Relaxed structures from a DFT study of these cases:
- a 2-atom Ru cluster on bare β-Mo2N(001)
- a single Ru adatom on bare β-Mo2N(001)
- a 3-atom Ru cluster on bare β-Mo2N(001)
- a 4-atom Ru cluster on bare β-Mo2N(001)
- a 5-atom Ru cluster on bare β-Mo2N(001)
- a 6-atom Ru cluster on bare β-Mo2N(001)

They can include metastable forms and reference structures, such as a clean host or a free molecule. Learned potentials proposed many of the starting structures, and made any amorphous part.

A slab (Mo64N32Ru3, net moment 1.5 μB), relaxed in r2SCAN+rVV10 with the first 48 atoms held:
99
Lattice="12.0144 0 0 0 12.0144 0 0 0 24.9" pbc="T T F"
Mo 3.004 0 2
Mo 9.011 0 2
Mo 0 3.004 2
Mo 6.007 3.004 2
Mo 3.004 6.007 2
Mo 9.011 6.007 2
Mo 0 9.011 2
Mo 6.007 9.011 2
N 4.505 1.502 2.11
N 10.513 1.502 2.11
N 1.502 4.505 2.11
N 7.509 4.505 2.11
N 4.505 7.509 2.11
N 10.513 7.509 2.11
N 1.502 10.513 2.11
N 7.509 10.513 2.11
Mo 0 0 2.221
Mo 6.007 0 2.221
Mo 3.004 3.004 2.221
Mo 9.011 3.004 2.221
Mo 0 6.007 2.221
Mo 6.007 6.007 2.221
Mo 3.004 9.011 2.221
Mo 9.011 9.011 2.221
Mo 1.502 1.502 3.975
Mo 7.509 1.502 3.975
Mo 4.505 4.505 3.975
Mo 10.513 4.505 3.975
Mo 1.502 7.509 3.975
Mo 7.509 7.509 3.975
Mo 4.505 10.513 3.975
Mo 10.513 10.513 3.975
N 3.004 0 4.085
N 9.011 0 4.085
N 0 3.004 4.085
N 6.007 3.004 4.085
N 3.004 6.007 4.085
N 9.011 6.007 4.085
N 0 9.011 4.085
N 6.007 9.011 4.085
Mo 4.505 1.502 4.196
Mo 10.513 1.502 4.196
Mo 1.502 4.505 4.196
Mo 7.509 4.505 4.196
Mo 4.505 7.509 4.196
Mo 10.513 7.509 4.196
Mo 1.502 10.513 4.196
Mo 7.509 10.513 4.196
Mo 5.991 0.031 6.126
N 1.512 1.505 6.064
N 7.493 1.517 6.053
N 4.508 4.508 6.063
N 10.513 4.501 6.06
N 1.513 7.498 6.054
N 7.496 7.505 6.063
Mo 8.98 9.038 6.144
N 4.505 10.514 6.058
N 10.514 10.5 6.15
Mo 0.033 12.008 6.149
Mo 3.024 2.998 6.151
Mo 8.987 3.007 6.162
Mo 0.048 5.985 6.16
Mo 5.998 6.02 6.171
Mo 3.005 8.994 6.158
Mo 8.963 12.012 6.248
Mo 3.052 0.038 6.281
Mo 5.99 3.006 6.289
Mo 0.062 3.06 6.254
Mo 8.936 5.94 6.261
Mo 3.017 5.978 6.292
Mo 5.956 8.959 6.27
Mo 0.014 8.987 6.353
Mo 4.517 1.477 7.964
Mo 1.555 1.58 8.046
Mo 1.503 4.477 7.964
Mo 4.491 4.48 8.045
Mo 7.511 4.499 7.964
Mo 10.511 4.513 8.042
Mo 10.475 7.36 8.003
Mo 4.489 7.498 7.967
Mo 4.54 10.485 8.043
Mo 7.514 1.404 8.091
Mo 10.491 1.579 8.051
Mo 7.361 7.411 8.065
Mo 1.444 7.548 8.08
Mo 1.533 10.485 8.065
Mo 7.599 10.571 8.1
N 8.937 8.694 8.177
Mo 10.587 10.975 8.196
N 0.166 0.178 8.327
N 8.963 3.062 8.321
N 0.072 5.916 8.337
N 3.055 8.981 8.308
N 5.97 11.989 8.312
N 3.054 3.012 8.377
N 5.922 5.928 8.403
Ru 11.758 9.102 9.286
Ru 9.034 0.141 9.73
Ru 9.298 9.575 9.86

A slab (Mo64N32Ru3), relaxed in RPBE with the first 48 atoms held:
99
Lattice="12.0144 0 0 0 12.0144 0 0 0 24.9" pbc="T T F"
Mo 3.004 0 2
Mo 9.011 0 2
Mo 0 3.004 2
Mo 6.007 3.004 2
Mo 3.004 6.007 2
Mo 9.011 6.007 2
Mo 0 9.011 2
Mo 6.007 9.011 2
N 4.505 1.502 2.11
N 10.513 1.502 2.11
N 1.502 4.505 2.11
N 7.509 4.505 2.11
N 4.505 7.509 2.11
N 10.513 7.509 2.11
N 1.502 10.513 2.11
N 7.509 10.513 2.11
Mo 0 0 2.221
Mo 6.007 0 2.221
Mo 3.004 3.004 2.221
Mo 9.011 3.004 2.221
Mo 0 6.007 2.221
Mo 6.007 6.007 2.221
Mo 3.004 9.011 2.221
Mo 9.011 9.011 2.221
Mo 1.502 1.502 3.975
Mo 7.509 1.502 3.975
Mo 4.505 4.505 3.975
Mo 10.513 4.505 3.975
Mo 1.502 7.509 3.975
Mo 7.509 7.509 3.975
Mo 4.505 10.513 3.975
Mo 10.513 10.513 3.975
N 3.004 0 4.085
N 9.011 0 4.085
N 0 3.004 4.085
N 6.007 3.004 4.085
N 3.004 6.007 4.085
N 9.011 6.007 4.085
N 0 9.011 4.085
N 6.007 9.011 4.085
Mo 4.505 1.502 4.196
Mo 10.513 1.502 4.196
Mo 1.502 4.505 4.196
Mo 7.509 4.505 4.196
Mo 4.505 7.509 4.196
Mo 10.513 7.509 4.196
Mo 1.502 10.513 4.196
Mo 7.509 10.513 4.196
N 1.519 1.512 6.108
N 7.493 1.514 6.106
N 4.506 4.512 6.108
N 10.509 4.503 6.111
N 1.498 7.508 6.117
N 7.513 7.521 6.119
N 4.504 10.511 6.109
Mo 0.033 0.005 6.197
Mo 6.002 0.018 6.212
Mo 3.021 3.002 6.217
Mo 8.987 3.001 6.245
Mo 0.033 5.995 6.228
Mo 6.002 6.008 6.216
Mo 2.998 8.992 6.23
N 10.514 10.525 6.177
Mo 3.044 0.031 6.324
Mo 5.993 3.009 6.339
Mo 0.05 3.053 6.304
Mo 3.013 5.991 6.34
Mo 8.951 5.955 6.323
Mo 5.96 8.965 6.324
Mo 8.997 9.024 6.333
Mo 8.97 12.01 6.294
Mo 12.003 8.997 6.351
Mo 4.509 1.484 8.056
Mo 10.477 1.52 8.147
Mo 1.542 1.553 8.115
Mo 1.501 4.48 8.054
Mo 4.484 4.483 8.115
Mo 7.509 4.5 8.058
Mo 10.508 4.509 8.116
Mo 7.384 7.433 8.141
Mo 10.536 7.427 8.139
Mo 4.487 7.494 8.058
Mo 4.521 10.495 8.116
Mo 7.521 1.405 8.168
Mo 1.418 7.547 8.162
Mo 1.482 10.452 8.164
Mo 7.608 10.585 8.207
Mo 10.608 10.832 8.255
N 0.138 0.135 8.421
N 8.969 3.059 8.437
N 8.931 8.711 8.439
N 3.053 8.975 8.418
N 5.956 11.996 8.435
N 3.036 3.006 8.479
N 0.056 5.914 8.452
N 5.937 5.941 8.484
Ru 11.805 9.118 9.635
Ru 9.099 0.155 9.857
Ru 9.309 9.638 10.108

A slab (Mo64N32Ru3, net moment 1.6 μB), relaxed in r2SCAN+rVV10 with the first 48 atoms held:
99
Lattice="12.0144 0 0 0 12.0144 0 0 0 24.9" pbc="T T F"
Mo 3.004 0 2
Mo 9.011 0 2
Mo 0 3.004 2
Mo 6.007 3.004 2
Mo 3.004 6.007 2
Mo 9.011 6.007 2
Mo 0 9.011 2
Mo 6.007 9.011 2
N 4.505 1.502 2.11
N 10.513 1.502 2.11
N 1.502 4.505 2.11
N 7.509 4.505 2.11
N 4.505 7.509 2.11
N 10.513 7.509 2.11
N 1.502 10.513 2.11
N 7.509 10.513 2.11
Mo 0 0 2.221
Mo 6.007 0 2.221
Mo 3.004 3.004 2.221
Mo 9.011 3.004 2.221
Mo 0 6.007 2.221
Mo 6.007 6.007 2.221
Mo 3.004 9.011 2.221
Mo 9.011 9.011 2.221
Mo 1.502 1.502 3.975
Mo 7.509 1.502 3.975
Mo 4.505 4.505 3.975
Mo 10.513 4.505 3.975
Mo 1.502 7.509 3.975
Mo 7.509 7.509 3.975
Mo 4.505 10.513 3.975
Mo 10.513 10.513 3.975
N 3.004 0 4.085
N 9.011 0 4.085
N 0 3.004 4.085
N 6.007 3.004 4.085
N 3.004 6.007 4.085
N 9.011 6.007 4.085
N 0 9.011 4.085
N 6.007 9.011 4.085
Mo 4.505 1.502 4.196
Mo 10.513 1.502 4.196
Mo 1.502 4.505 4.196
Mo 7.509 4.505 4.196
Mo 4.505 7.509 4.196
Mo 10.513 7.509 4.196
Mo 1.502 10.513 4.196
Mo 7.509 10.513 4.196
Mo 6.056 5.954 6.039
N 7.516 7.513 6.048
N 1.5 1.524 6.075
N 7.512 1.491 6.065
N 4.516 4.515 6.076
N 10.519 4.513 6.07
N 1.517 7.508 6.106
Mo 3.032 8.973 6.123
N 4.497 10.511 6.091
N 10.491 10.529 6.075
Mo 11.967 0.049 6.167
Mo 3.021 3.022 6.181
Mo 9.015 2.997 6.16
Mo 0.029 6.015 6.189
Mo 8.995 9.02 6.181
Mo 6.002 11.992 6.182
Mo 3.01 0.021 6.286
Mo 8.997 0.008 6.304
Mo 6.031 2.981 6.278
Mo 11.97 2.98 6.282
Mo 3.008 6.008 6.347
Mo 9.005 5.994 6.279
Mo 6.037 9.049 6.28
Mo 11.978 9.047 6.276
Mo 7.517 4.511 7.948
Mo 1.406 10.612 7.914
Mo 4.495 1.455 7.961
Mo 10.49 1.538 7.967
Mo 10.526 7.535 7.951
Mo 7.564 7.558 8.036
Mo 7.493 10.521 7.967
Mo 1.48 1.481 8.059
Mo 7.473 1.518 8.05
Mo 4.401 4.383 8.103
Mo 1.474 4.503 8.078
Mo 10.459 4.519 8.055
Mo 1.361 7.491 8.135
Mo 4.73 7.472 8.083
N 2.781 9.234 8.149
Mo 4.54 10.533 8.123
Mo 10.512 10.515 8.058
N 6.101 5.958 8.194
N 2.974 2.897 8.346
N 6.023 0.007 8.396
N 11.92 0.074 8.386
N 8.983 2.995 8.364
N 11.906 5.98 8.364
N 9.02 9.039 8.371
Ru 3.011 6.025 9.413
Ru 3.594 8.539 9.856
Ru 3.613 6.854 11.518

A slab (Mo64N32Ru3, net moment 1.9 μB), relaxed in RPBE with the first 48 atoms held:
99
Lattice="12.0144 0 0 0 12.0144 0 0 0 24.9" pbc="T T F"
Mo 3.004 0 2
Mo 9.011 0 2
Mo 0 3.004 2
Mo 6.007 3.004 2
Mo 3.004 6.007 2
Mo 9.011 6.007 2
Mo 0 9.011 2
Mo 6.007 9.011 2
N 4.505 1.502 2.11
N 10.513 1.502 2.11
N 1.502 4.505 2.11
N 7.509 4.505 2.11
N 4.505 7.509 2.11
N 10.513 7.509 2.11
N 1.502 10.513 2.11
N 7.509 10.513 2.11
Mo 0 0 2.221
Mo 6.007 0 2.221
Mo 3.004 3.004 2.221
Mo 9.011 3.004 2.221
Mo 0 6.007 2.221
Mo 6.007 6.007 2.221
Mo 3.004 9.011 2.221
Mo 9.011 9.011 2.221
Mo 1.502 1.502 3.975
Mo 7.509 1.502 3.975
Mo 4.505 4.505 3.975
Mo 10.513 4.505 3.975
Mo 1.502 7.509 3.975
Mo 7.509 7.509 3.975
Mo 4.505 10.513 3.975
Mo 10.513 10.513 3.975
N 3.004 0 4.085
N 9.011 0 4.085
N 0 3.004 4.085
N 6.007 3.004 4.085
N 3.004 6.007 4.085
N 9.011 6.007 4.085
N 0 9.011 4.085
N 6.007 9.011 4.085
Mo 4.505 1.502 4.196
Mo 10.513 1.502 4.196
Mo 1.502 4.505 4.196
Mo 7.509 4.505 4.196
Mo 4.505 7.509 4.196
Mo 10.513 7.509 4.196
Mo 1.502 10.513 4.196
Mo 7.509 10.513 4.196
N 1.501 1.513 6.122
N 7.511 1.495 6.12
N 4.505 4.509 6.123
N 10.513 4.51 6.121
N 7.515 7.511 6.104
N 4.509 10.513 6.137
N 10.499 10.53 6.127
Mo 11.991 0.032 6.247
Mo 3.021 3.013 6.247
Mo 9.01 3.001 6.235
Mo 0.011 6.017 6.25
Mo 6.039 5.954 6.174
N 1.509 7.514 6.161
Mo 3.037 8.983 6.153
Mo 9.004 9.021 6.248
Mo 3.008 0.012 6.349
Mo 6.025 2.988 6.336
Mo 11.986 2.988 6.334
Mo 9.008 6.004 6.337
Mo 6.039 9.047 6.33
Mo 11.992 9.039 6.346
Mo 6.004 11.996 6.259
Mo 9.005 0.009 6.359
Mo 2.992 6.004 6.378
Mo 10.514 7.538 8.048
Mo 1.453 10.561 8.037
Mo 1.483 1.486 8.132
Mo 4.501 1.487 8.066
Mo 7.486 1.522 8.13
Mo 10.5 1.534 8.065
Mo 7.521 4.518 8.054
Mo 10.486 4.512 8.129
Mo 7.523 7.542 8.111
Mo 7.499 10.517 8.062
Mo 10.516 10.52 8.133
Mo 1.512 4.509 8.157
Mo 4.471 4.508 8.178
Mo 1.423 7.431 8.226
Mo 4.6 7.509 8.196
N 2.885 9.16 8.195
Mo 4.538 10.553 8.187
N 3.007 2.938 8.426
N 6.073 5.994 8.379
N 6.031 0.019 8.508
N 11.952 0.055 8.491
N 8.994 3.004 8.477
N 11.918 5.99 8.462
N 9.008 9.032 8.476
Ru 3.012 6.034 9.684
Ru 3.385 8.58 10.107
Ru 3.464 7.005 11.822

A slab (Mo64N32Ru4), relaxed in PBEsol with the first 48 atoms held:
100
Lattice="12.0144 0 0 0 12.0144 0 0 0 24.9" pbc="T T F"
Mo 3.004 0 2
Mo 9.011 0 2
Mo 0 3.004 2
Mo 6.007 3.004 2
Mo 3.004 6.007 2
Mo 9.011 6.007 2
Mo 0 9.011 2
Mo 6.007 9.011 2
N 4.505 1.502 2.11
N 10.513 1.502 2.11
N 1.502 4.505 2.11
N 7.509 4.505 2.11
N 4.505 7.509 2.11
N 10.513 7.509 2.11
N 1.502 10.513 2.11
N 7.509 10.513 2.11
Mo 0 0 2.221
Mo 6.007 0 2.221
Mo 3.004 3.004 2.221
Mo 9.011 3.004 2.221
Mo 0 6.007 2.221
Mo 6.007 6.007 2.221
Mo 3.004 9.011 2.221
Mo 9.011 9.011 2.221
Mo 1.502 1.502 3.975
Mo 7.509 1.502 3.975
Mo 4.505 4.505 3.975
Mo 10.513 4.505 3.975
Mo 1.502 7.509 3.975
Mo 7.509 7.509 3.975
Mo 4.505 10.513 3.975
Mo 10.513 10.513 3.975
N 3.004 0 4.085
N 9.011 0 4.085
N 0 3.004 4.085
N 6.007 3.004 4.085
N 3.004 6.007 4.085
N 9.011 6.007 4.085
N 0 9.011 4.085
N 6.007 9.011 4.085
Mo 4.505 1.502 4.196
Mo 10.513 1.502 4.196
Mo 1.502 4.505 4.196
Mo 7.509 4.505 4.196
Mo 4.505 7.509 4.196
Mo 10.513 7.509 4.196
Mo 1.502 10.513 4.196
Mo 7.509 10.513 4.196
N 1.479 7.532 6.023
N 7.509 7.51 6.046
N 4.524 10.499 6.046
N 10.508 10.519 6.045
N 1.508 1.477 6.057
N 7.521 1.49 6.067
Mo 2.978 3.04 6.053
N 4.485 4.516 6.108
N 10.504 4.502 6.056
Mo 6.004 6.027 6.145
Mo 11.968 6.061 6.09
Mo 2.989 9.016 6.143
Mo 9.011 9.018 6.125
Mo 6.071 11.971 6.143
Mo 11.964 2.947 6.209
Mo 6.042 2.995 6.212
Mo 9.019 2.991 6.17
Mo 9.047 6.05 6.233
Mo 6.054 9.044 6.247
Mo 11.998 9.035 6.249
Mo 2.954 11.933 6.218
Mo 0.009 12.011 6.162
Mo 3.039 6.085 6.271
Mo 8.999 11.979 6.254
Mo 10.494 7.508 7.942
Mo 4.583 1.442 7.993
Mo 10.558 1.544 8.03
N 3.036 2.731 8.019
Mo 7.551 4.437 8.043
Mo 1.576 7.512 8.036
Mo 7.584 7.521 8.016
Mo 4.508 7.554 8.045
Mo 1.52 10.526 7.958
Mo 4.514 10.549 8.015
Mo 7.534 10.491 7.955
Mo 10.498 10.495 8.013
Mo 1.333 1.428 8.071
Mo 7.439 1.536 8.074
Mo 10.537 4.405 8.066
Mo 1.263 4.515 8.113
Mo 4.853 4.596 8.161
N 11.928 6.091 8.211
N 9.021 2.957 8.321
N 6.162 6.119 8.308
N 9.035 9.019 8.327
N 3.007 9.079 8.276
N 6.099 11.911 8.31
N 11.946 11.917 8.34
Ru 3.048 5.843 9.256
Ru 5.733 2.951 9.621
Ru 0.336 3.092 9.707
Ru 3.013 3.357 9.785

A slab (Mo64N32Ru4), relaxed in PBEsol with the first 48 atoms held:
100
Lattice="12.0144 0 0 0 12.0144 0 0 0 24.9" pbc="T T F"
Mo 3.004 0 2
Mo 9.011 0 2
Mo 0 3.004 2
Mo 6.007 3.004 2
Mo 3.004 6.007 2
Mo 9.011 6.007 2
Mo 0 9.011 2
Mo 6.007 9.011 2
N 4.505 1.502 2.11
N 10.513 1.502 2.11
N 1.502 4.505 2.11
N 7.509 4.505 2.11
N 4.505 7.509 2.11
N 10.513 7.509 2.11
N 1.502 10.513 2.11
N 7.509 10.513 2.11
Mo 0 0 2.221
Mo 6.007 0 2.221
Mo 3.004 3.004 2.221
Mo 9.011 3.004 2.221
Mo 0 6.007 2.221
Mo 6.007 6.007 2.221
Mo 3.004 9.011 2.221
Mo 9.011 9.011 2.221
Mo 1.502 1.502 3.975
Mo 7.509 1.502 3.975
Mo 4.505 4.505 3.975
Mo 10.513 4.505 3.975
Mo 1.502 7.509 3.975
Mo 7.509 7.509 3.975
Mo 4.505 10.513 3.975
Mo 10.513 10.513 3.975
N 3.004 0 4.085
N 9.011 0 4.085
N 0 3.004 4.085
N 6.007 3.004 4.085
N 3.004 6.007 4.085
N 9.011 6.007 4.085
N 0 9.011 4.085
N 6.007 9.011 4.085
Mo 4.505 1.502 4.196
Mo 10.513 1.502 4.196
Mo 1.502 4.505 4.196
Mo 7.509 4.505 4.196
Mo 4.505 7.509 4.196
Mo 10.513 7.509 4.196
Mo 1.502 10.513 4.196
Mo 7.509 10.513 4.196
N 7.496 1.489 6.05
N 4.507 4.505 6.045
N 1.513 7.52 6.045
N 4.504 10.511 6.048
N 10.512 10.514 6.045
N 1.508 1.496 6.051
Mo 9.017 3.01 6.087
N 10.516 4.51 6.054
Mo 0.023 6.03 6.092
Mo 5.991 6.044 6.134
N 7.503 7.515 6.051
Mo 3.007 9.015 6.142
Mo 0.037 11.998 6.134
Mo 5.95 2.942 6.239
Mo 3.005 2.978 6.15
Mo 3.047 6.043 6.241
Mo 8.985 9.012 6.15
Mo 0.035 9.054 6.242
Mo 6.005 12.011 6.158
Mo 8.95 11.958 6.239
Mo 12.011 2.996 6.264
Mo 9.003 6.004 6.267
Mo 5.993 9.017 6.259
Mo 3.009 12.001 6.259
Mo 7.409 1.401 8.038
Mo 4.495 1.495 7.956
Mo 10.491 1.453 8.029
Mo 1.537 4.468 8.038
Mo 4.51 4.506 8.016
Mo 7.458 4.482 8.027
Mo 4.495 7.505 7.951
Mo 10.476 7.543 8.038
Mo 1.572 7.579 8.018
Mo 1.497 10.503 7.951
Mo 4.496 10.504 8.017
Mo 7.502 10.501 7.956
Mo 10.513 10.518 8.016
Mo 1.437 1.526 8.068
N 8.858 2.854 8.087
Mo 10.768 4.752 8.14
Mo 7.533 7.444 8.067
N 0.16 6.166 8.222
N 3.055 2.967 8.278
N 5.929 6.033 8.276
N 3.037 9.045 8.331
N 8.975 9.062 8.277
N 0.025 11.938 8.276
N 5.947 11.954 8.351
Ru 11.871 2.999 9.512
Ru 9.009 5.861 9.503
Ru 9.387 3.377 9.876
Ru 10.974 4.967 10.716

A slab (Mo64N32Ru4), relaxed in PBEsol with the first 48 atoms held:
100
Lattice="12.0144 0 0 0 12.0144 0 0 0 24.9" pbc="T T F"
Mo 3.004 0 2
Mo 9.011 0 2
Mo 0 3.004 2
Mo 6.007 3.004 2
Mo 3.004 6.007 2
Mo 9.011 6.007 2
Mo 0 9.011 2
Mo 6.007 9.011 2
N 4.505 1.502 2.11
N 10.513 1.502 2.11
N 1.502 4.505 2.11
N 7.509 4.505 2.11
N 4.505 7.509 2.11
N 10.513 7.509 2.11
N 1.502 10.513 2.11
N 7.509 10.513 2.11
Mo 0 0 2.221
Mo 6.007 0 2.221
Mo 3.004 3.004 2.221
Mo 9.011 3.004 2.221
Mo 0 6.007 2.221
Mo 6.007 6.007 2.221
Mo 3.004 9.011 2.221
Mo 9.011 9.011 2.221
Mo 1.502 1.502 3.975
Mo 7.509 1.502 3.975
Mo 4.505 4.505 3.975
Mo 10.513 4.505 3.975
Mo 1.502 7.509 3.975
Mo 7.509 7.509 3.975
Mo 4.505 10.513 3.975
Mo 10.513 10.513 3.975
N 3.004 0 4.085
N 9.011 0 4.085
N 0 3.004 4.085
N 6.007 3.004 4.085
N 3.004 6.007 4.085
N 9.011 6.007 4.085
N 0 9.011 4.085
N 6.007 9.011 4.085
Mo 4.505 1.502 4.196
Mo 10.513 1.502 4.196
Mo 1.502 4.505 4.196
Mo 7.509 4.505 4.196
Mo 4.505 7.509 4.196
Mo 10.513 7.509 4.196
Mo 1.502 10.513 4.196
Mo 7.509 10.513 4.196
N 4.478 4.532 6.022
N 10.512 4.507 6.046
N 1.496 7.518 6.045
N 7.527 7.493 6.047
Mo 5.982 0.041 6.054
N 1.49 1.497 6.056
N 7.484 1.517 6.113
Mo 2.961 3.053 6.079
Mo 5.992 6.012 6.146
Mo 12.013 6.015 6.122
Mo 9.075 8.969 6.141
N 4.514 10.489 6.059
N 10.523 10.501 6.069
Mo 0.038 3.049 6.232
Mo 8.998 3.024 6.151
Mo 9.057 6.037 6.248
Mo 5.958 8.93 6.217
Mo 3.015 9.009 6.164
Mo 0.008 12.001 6.176
Mo 2.955 11.962 6.209
Mo 9.048 12.002 6.212
Mo 6.037 3.091 6.281
Mo 2.987 6.035 6.252
Mo 12.003 8.977 6.256
Mo 1.486 4.506 7.935
Mo 10.55 1.428 8.042
Mo 4.597 4.531 8.037
Mo 10.59 4.511 8.013
Mo 1.486 7.495 8.01
Mo 4.524 7.529 7.957
Mo 7.516 7.546 8.014
Mo 10.536 7.485 7.951
Mo 7.594 10.45 7.986
Mo 1.548 10.555 8.022
N 6.051 11.733 8.017
Mo 1.511 1.396 8.065
Mo 4.243 1.514 8.115
Mo 7.517 4.548 8.054
Mo 4.333 10.44 8.071
Mo 10.444 10.546 8.076
Mo 7.872 1.577 8.169
N 2.915 3.093 8.196
N 9.169 3.113 8.317
N 0.024 6.015 8.328
N 6.016 6.081 8.284
N 2.934 8.916 8.346
N 9.105 8.904 8.314
N 0.008 11.964 8.333
Ru 6.051 2.834 9.225
Ru 8.741 11.954 9.63
Ru 3.339 0.09 9.712
Ru 6.008 0.354 9.775

A slab (Mo64N32Ru4), relaxed in PBEsol with the first 48 atoms held:
100
Lattice="12.0144 0 0 0 12.0144 0 0 0 24.9" pbc="T T F"
Mo 3.004 0 2
Mo 9.011 0 2
Mo 0 3.004 2
Mo 6.007 3.004 2
Mo 3.004 6.007 2
Mo 9.011 6.007 2
Mo 0 9.011 2
Mo 6.007 9.011 2
N 4.505 1.502 2.11
N 10.513 1.502 2.11
N 1.502 4.505 2.11
N 7.509 4.505 2.11
N 4.505 7.509 2.11
N 10.513 7.509 2.11
N 1.502 10.513 2.11
N 7.509 10.513 2.11
Mo 0 0 2.221
Mo 6.007 0 2.221
Mo 3.004 3.004 2.221
Mo 9.011 3.004 2.221
Mo 0 6.007 2.221
Mo 6.007 6.007 2.221
Mo 3.004 9.011 2.221
Mo 9.011 9.011 2.221
Mo 1.502 1.502 3.975
Mo 7.509 1.502 3.975
Mo 4.505 4.505 3.975
Mo 10.513 4.505 3.975
Mo 1.502 7.509 3.975
Mo 7.509 7.509 3.975
Mo 4.505 10.513 3.975
Mo 10.513 10.513 3.975
N 3.004 0 4.085
N 9.011 0 4.085
N 0 3.004 4.085
N 6.007 3.004 4.085
N 3.004 6.007 4.085
N 9.011 6.007 4.085
N 0 9.011 4.085
N 6.007 9.011 4.085
Mo 4.505 1.502 4.196
Mo 10.513 1.502 4.196
Mo 1.502 4.505 4.196
Mo 7.509 4.505 4.196
Mo 4.505 7.509 4.196
Mo 10.513 7.509 4.196
Mo 1.502 10.513 4.196
Mo 7.509 10.513 4.196
N 1.508 1.504 6.044
N 4.511 4.502 6.045
N 10.534 4.482 6.043
N 1.525 7.492 6.044
N 4.495 10.524 6.042
N 10.543 10.517 6.049
Mo 5.962 0.044 6.096
N 7.511 1.507 6.056
Mo 3.003 3 6.121
Mo 0.041 5.947 6.139
Mo 6.019 5.989 6.147
N 7.534 7.504 6.123
Mo 9.007 9.021 6.114
Mo 2.992 0.012 6.244
Mo 12.011 0.003 6.155
Mo 9.069 0.057 6.22
Mo 5.974 2.979 6.245
Mo 9.014 2.997 6.166
Mo 2.965 5.946 6.229
Mo 3 9.031 6.15
Mo 5.954 9.001 6.196
Mo 0.083 9.056 6.216
Mo 0.037 2.996 6.254
Mo 9.041 5.978 6.312
Mo 4.501 1.517 7.935
Mo 1.535 4.479 7.944
Mo 1.537 1.511 8.01
Mo 10.481 1.481 8.018
Mo 4.459 4.455 8.014
Mo 7.518 4.468 8.048
Mo 10.488 4.523 8.044
Mo 1.519 7.494 8.008
Mo 4.452 7.538 8.023
Mo 10.725 7.484 7.974
Mo 1.509 10.507 7.953
Mo 7.601 1.457 8.068
N 9.435 8.988 8.068
Mo 4.509 10.47 8.054
Mo 10.607 10.692 8.071
N 5.914 0.099 8.234
Mo 7.122 7.445 8.169
Mo 7.321 10.612 8.162
N 0.106 0.082 8.335
N 2.997 2.979 8.333
N 9.034 2.997 8.301
N 0.129 5.899 8.31
N 5.851 5.877 8.304
N 2.941 9.028 8.303
Ru 8.945 6.301 9.244
Ru 6.002 9.028 9.634
Ru 8.889 11.647 9.597
Ru 8.572 8.929 9.732

A slab (Mo64N32Ru4), relaxed in PBEsol with the first 48 atoms held:
100
Lattice="12.0144 0 0 0 12.0144 0 0 0 24.9" pbc="T T F"
Mo 3.004 0 2
Mo 9.011 0 2
Mo 0 3.004 2
Mo 6.007 3.004 2
Mo 3.004 6.007 2
Mo 9.011 6.007 2
Mo 0 9.011 2
Mo 6.007 9.011 2
N 4.505 1.502 2.11
N 10.513 1.502 2.11
N 1.502 4.505 2.11
N 7.509 4.505 2.11
N 4.505 7.509 2.11
N 10.513 7.509 2.11
N 1.502 10.513 2.11
N 7.509 10.513 2.11
Mo 0 0 2.221
Mo 6.007 0 2.221
Mo 3.004 3.004 2.221
Mo 9.011 3.004 2.221
Mo 0 6.007 2.221
Mo 6.007 6.007 2.221
Mo 3.004 9.011 2.221
Mo 9.011 9.011 2.221
Mo 1.502 1.502 3.975
Mo 7.509 1.502 3.975
Mo 4.505 4.505 3.975
Mo 10.513 4.505 3.975
Mo 1.502 7.509 3.975
Mo 7.509 7.509 3.975
Mo 4.505 10.513 3.975
Mo 10.513 10.513 3.975
N 3.004 0 4.085
N 9.011 0 4.085
N 0 3.004 4.085
N 6.007 3.004 4.085
N 3.004 6.007 4.085
N 9.011 6.007 4.085
N 0 9.011 4.085
N 6.007 9.011 4.085
Mo 4.505 1.502 4.196
Mo 10.513 1.502 4.196
Mo 1.502 4.505 4.196
Mo 7.509 4.505 4.196
Mo 4.505 7.509 4.196
Mo 10.513 7.509 4.196
Mo 1.502 10.513 4.196
Mo 7.509 10.513 4.196
Mo 3.024 2.983 5.888
N 7.512 1.494 6.048
N 4.513 10.509 6.048
N 1.502 1.491 6.085
N 4.516 4.506 6.085
N 10.508 4.503 6.058
Mo 11.946 6.075 6.055
N 1.505 7.514 6.058
N 7.506 7.519 6.051
Mo 8.986 9.036 6.14
N 10.502 10.516 6.051
Mo 6.027 11.994 6.132
Mo 11.92 2.895 6.221
Mo 9.017 3.015 6.166
Mo 6.009 6.019 6.164
Mo 3.112 6.101 6.221
Mo 2.992 9.004 6.166
Mo 12.002 12.013 6.164
Mo 6.029 3.012 6.26
Mo 9.011 6.023 6.259
Mo 6.02 9.03 6.267
Mo 11.998 9.011 6.259
Mo 2.995 11.993 6.26
Mo 8.991 12.002 6.268
Mo 4.493 1.514 7.941
N 3.039 2.968 7.866
Mo 10.481 7.541 7.927
Mo 7.47 1.499 8.017
Mo 10.547 1.549 8.036
Mo 1.504 4.504 7.982
Mo 7.522 4.495 7.959
Mo 4.458 7.475 8.036
Mo 7.525 7.512 8.022
Mo 1.512 10.5 7.959
Mo 7.505 10.517 7.951
Mo 10.51 10.497 8.022
Mo 4.508 10.551 8.017
Mo 1.384 1.438 8.115
Mo 10.619 4.423 8.092
Mo 4.569 4.623 8.115
Mo 1.584 7.403 8.092
N 11.908 6.114 8.15
N 8.971 2.993 8.289
N 6.082 6.041 8.332
N 8.977 9.045 8.321
N 3.014 9.051 8.289
N 11.981 11.94 8.332
N 6.022 12 8.314
Ru 0.26 3.274 9.649
Ru 2.733 5.747 9.649
Ru 2.841 3.166 9.806
Ru 1.554 4.452 11.315
